Relaxed surfaces of PdNiTa8 (P4/mmm)

Miller indices refer to the conventional cell with roughly a = 3.2 Å, c = 16.0 Å. A slab's termination, or an adsorbate's site, needn't be the most stable one. Unless it was free, the lattice is the bulk crystal's, which may come from another functional.

A (001) slab with Pd2 beyond the crystal's formula (Ni2Pd4Ta16), relaxed in r2SCAN:
22
Lattice="4.6146 0 0 0 4.6146 0 0 0 30.8477" pbc="T T F"
Pd 0 0 7.575
Pd 2.307 2.307 7.575
Ta 2.307 0 9.036
Ta 0 2.307 9.036
Ta 0 0 10.687
Ta 2.307 2.307 10.687
Ta 2.307 0 12.319
Ta 0 2.307 12.319
Ta 0 0 13.977
Ta 2.307 2.307 13.977
Ni 2.307 0 15.424
Ni 0 2.307 15.424
Ta 0 0 16.871
Ta 2.307 2.307 16.871
Ta 2.307 0 18.529
Ta 0 2.307 18.529
Ta 0 0 20.161
Ta 2.307 2.307 20.161
Ta 2.307 0 21.811
Ta 0 2.307 21.811
Pd 0 0 23.273
Pd 2.307 2.307 23.273

A (001) slab with NiPd3Ta4 beyond the crystal's formula (Ni4Pd6Ta28), relaxed in r2SCAN:
38
Lattice="4.6146 0 0 0 4.6146 0 0 0 43.5609" pbc="T T F"
Pd 2.307 0 7.676
Pd 0 2.307 7.676
Ta 0 0 9.147
Ta 2.307 2.307 9.147
Ta 2.307 0 10.755
Ta 0 2.307 10.755
Ta 0 0 12.361
Ta 2.307 2.307 12.361
Ni 2.307 0 13.822
Ni 0 2.307 13.822
Ta 0 0 15.253
Ta 2.307 2.307 15.253
Ta 2.307 0 16.925
Ta 0 2.307 16.925
Ta 0 0 18.542
Ta 2.307 2.307 18.542
Ta 2.307 0 20.163
Ta 0 2.307 20.163
Pd 0 0 21.78
Pd 2.307 2.307 21.78
Ta 2.307 0 23.398
Ta 0 2.307 23.398
Ta 0 0 25.019
Ta 2.307 2.307 25.019
Ta 2.307 0 26.636
Ta 0 2.307 26.636
Ta 0 0 28.308
Ta 2.307 2.307 28.308
Ni 2.307 0 29.739
Ni 0 2.307 29.739
Ta 0 0 31.2
Ta 2.307 2.307 31.2
Ta 2.307 0 32.806
Ta 0 2.307 32.806
Ta 0 0 34.414
Ta 2.307 2.307 34.414
Pd 2.307 0 35.885
Pd 0 2.307 35.885
